Relaxed surfaces of CdZrO3 (R-3)

Miller indices refer to the conventional cell with roughly a = 5.5 Å, c = 15.1 Å. A slab's termination, or an adsorbate's site, needn't be the most stable one. Unless it was free, the lattice is the bulk crystal's, which may come from another functional.

A (0001) slab with H2O added as an adsorbate (12 Cd, 2 H, 37 O and 12 Zr atoms), relaxed in r2SCAN with the first 18 atoms held:
63
Lattice="0 9.6207 0 -8.3317 4.8103 0 0 0 24.0416" pbc="T T F"
Cd -2.781 4.809 6.775
Cd -5.557 9.616 6.773
Cd -0.005 9.617 6.774
O -1.099 1.758 7.119
O -3.761 2.978 7.117
O -6.263 4.879 7.123
O -0.709 4.879 7.124
O -3.876 6.571 7.12
O -6.539 7.788 7.117
O -0.986 7.789 7.12
O -3.485 9.688 7.125
O -6.654 11.378 7.118
Zr -0.006 3.205 8.03
Zr -2.783 8.015 8.036
Zr -5.56 12.825 8.028
Zr -2.781 1.605 8.433
Zr -5.558 6.414 8.433
Zr -0.003 6.415 8.433
O -1.696 3.092 9.395
O -4.81 4.727 9.392
O -7.387 6.619 9.398
O -1.834 6.617 9.395
O -4.471 7.9 9.395
O -7.597 9.537 9.395
O -2.046 9.538 9.391
O -4.613 11.427 9.399
O -7.248 12.717 9.388
Cd -5.558 9.619 10.35
Cd -2.78 4.817 10.367
Cd -0.013 9.626 10.351
Cd -5.556 3.211 11.159
Cd -0.007 3.21 11.199
Cd -2.782 8.02 11.168
O -0.975 1.393 12.116
O -6.641 4.931 12.124
O -1.122 4.947 12.113
O -6.267 8.107 12.119
O -0.746 8.111 12.117
O -6.509 11.035 12.122
O -3.542 3.3 12.172
O -3.735 6.24 12.166
O -3.859 9.724 12.17
Zr -2.778 1.615 13.121
Zr -5.59 6.41 13.09
Zr -0.02 6.416 13.089
Zr -2.778 4.82 13.513
Zr -5.586 9.649 13.477
Zr -0.021 9.628 13.486
O -2.028 3.156 14.409
O -4.582 5.065 14.435
O -7.269 6.265 14.367
O -1.701 6.291 14.404
O -7.389 9.839 14.354
O -1.808 9.85 14.424
O -4.476 11.072 14.417
O -7.637 12.766 14.392
O -4.955 7.97 14.517
Cd -5.564 3.224 14.723
Cd -2.843 8.036 14.706
Cd -0.004 3.225 15.045
H -5.936 7.889 15.957
O -6.64 7.822 16.66
H -6.653 6.876 16.848

A (0001) slab with NH3 added as an adsorbate (12 Cd, 3 H, 1 N, 36 O and 12 Zr atoms), relaxed in r2SCAN with the first 18 atoms held:
64
Lattice="0 9.6207 0 -8.3317 4.8103 0 0 0 24.0416" pbc="T T F"
Cd -2.781 4.809 6.775
Cd -5.557 9.616 6.773
Cd -0.005 9.617 6.774
O -1.099 1.758 7.119
O -3.761 2.978 7.117
O -6.263 4.879 7.123
O -0.709 4.879 7.124
O -3.876 6.571 7.12
O -6.539 7.788 7.117
O -0.986 7.789 7.12
O -3.485 9.688 7.125
O -6.654 11.378 7.118
Zr -0.006 3.205 8.03
Zr -2.783 8.015 8.036
Zr -5.56 12.825 8.028
Zr -2.781 1.605 8.433
Zr -5.558 6.414 8.433
Zr -0.003 6.415 8.433
O -1.692 3.089 9.391
O -4.818 4.727 9.392
O -7.389 6.618 9.394
O -1.836 6.614 9.395
O -4.476 7.908 9.397
O -7.594 9.536 9.388
O -2.038 9.538 9.396
O -4.61 11.427 9.397
O -7.247 12.71 9.396
Cd -0.003 0.006 10.353
Cd -2.782 4.806 10.356
Cd -5.567 9.625 10.366
Cd -0.003 3.208 11.161
Cd -2.782 8.019 11.159
Cd -5.556 12.826 11.2
O -3.5 3.281 12.119
O -1.091 4.923 12.128
O -6.665 4.957 12.11
O -3.73 6.224 12.129
O -0.756 8.1 12.132
O -6.509 10.993 12.113
O -0.946 1.422 12.164
O -6.323 8.093 12.171
O -3.862 9.722 12.168
Zr -5.548 6.394 13.1
Zr -8.328 11.223 13.095
Zr -2.788 11.228 13.118
Zr -2.784 4.804 13.49
Zr -5.562 9.628 13.51
Zr -8.327 14.409 13.484
O -2.085 3.14 14.427
O -4.581 5.014 14.364
O -1.686 6.252 14.407
O -4.876 7.944 14.431
O -7.362 9.847 14.422
O -1.785 9.851 14.428
O -4.489 11.098 14.415
O -7.6 12.749 14.358
O -7.215 6.194 14.497
Cd -8.324 7.988 14.65
Cd -2.788 8.02 14.674
Cd -5.547 12.804 15.082
H -6.538 5.296 16.182
N -6.186 4.559 16.805
H -6.934 4.27 17.421
H -5.436 4.952 17.358

A (0001) slab (12 Cd, 36 O and 12 Zr atoms), relaxed in r2SCAN with the first 18 atoms held:
60
Lattice="0 9.6207 0 -8.3317 4.8103 0 0 0 24.0416" pbc="T T F"
Cd -2.781 4.809 6.775
Cd -5.557 9.616 6.773
Cd -0.005 9.617 6.774
O -1.099 1.758 7.119
O -3.761 2.978 7.117
O -6.263 4.879 7.123
O -0.709 4.879 7.124
O -3.876 6.571 7.12
O -6.539 7.788 7.117
O -0.986 7.789 7.12
O -3.485 9.688 7.125
O -6.654 11.378 7.118
Zr -0.006 3.205 8.03
Zr -2.783 8.015 8.036
Zr -5.56 12.825 8.028
Zr -2.781 1.605 8.433
Zr -5.558 6.414 8.433
Zr -0.003 6.415 8.433
O -1.694 3.093 9.394
O -4.816 4.727 9.39
O -7.389 6.617 9.395
O -1.834 6.616 9.398
O -4.473 7.902 9.396
O -7.593 9.537 9.391
O -2.04 9.539 9.394
O -4.612 11.428 9.395
O -7.249 12.713 9.393
Cd -0.006 0.003 10.36
Cd -2.784 4.813 10.361
Cd -5.561 9.624 10.362
Cd -5.559 3.209 11.17
Cd -0.004 3.209 11.169
Cd -2.781 8.019 11.173
O -0.953 1.406 12.137
O -3.527 3.295 12.141
O -6.648 4.93 12.137
O -1.093 4.929 12.137
O -3.731 6.216 12.136
O -6.304 8.105 12.14
O -0.748 8.106 12.14
O -3.87 9.739 12.138
O -6.507 11.027 12.135
Zr -2.784 1.608 13.098
Zr -5.562 6.417 13.099
Zr -0.007 6.417 13.099
Zr -0.005 0.006 13.502
Zr -2.781 4.818 13.502
Zr -5.559 9.627 13.502
O -2.08 3.144 14.408
O -4.58 5.045 14.414
O -7.243 6.264 14.413
O -1.688 6.264 14.412
O -4.855 7.954 14.407
O -7.358 9.855 14.413
O -1.804 9.855 14.414
O -4.465 11.072 14.414
O -7.634 12.764 14.408
Cd -5.56 3.213 14.757
Cd -0.007 3.215 14.757
Cd -2.784 8.026 14.761
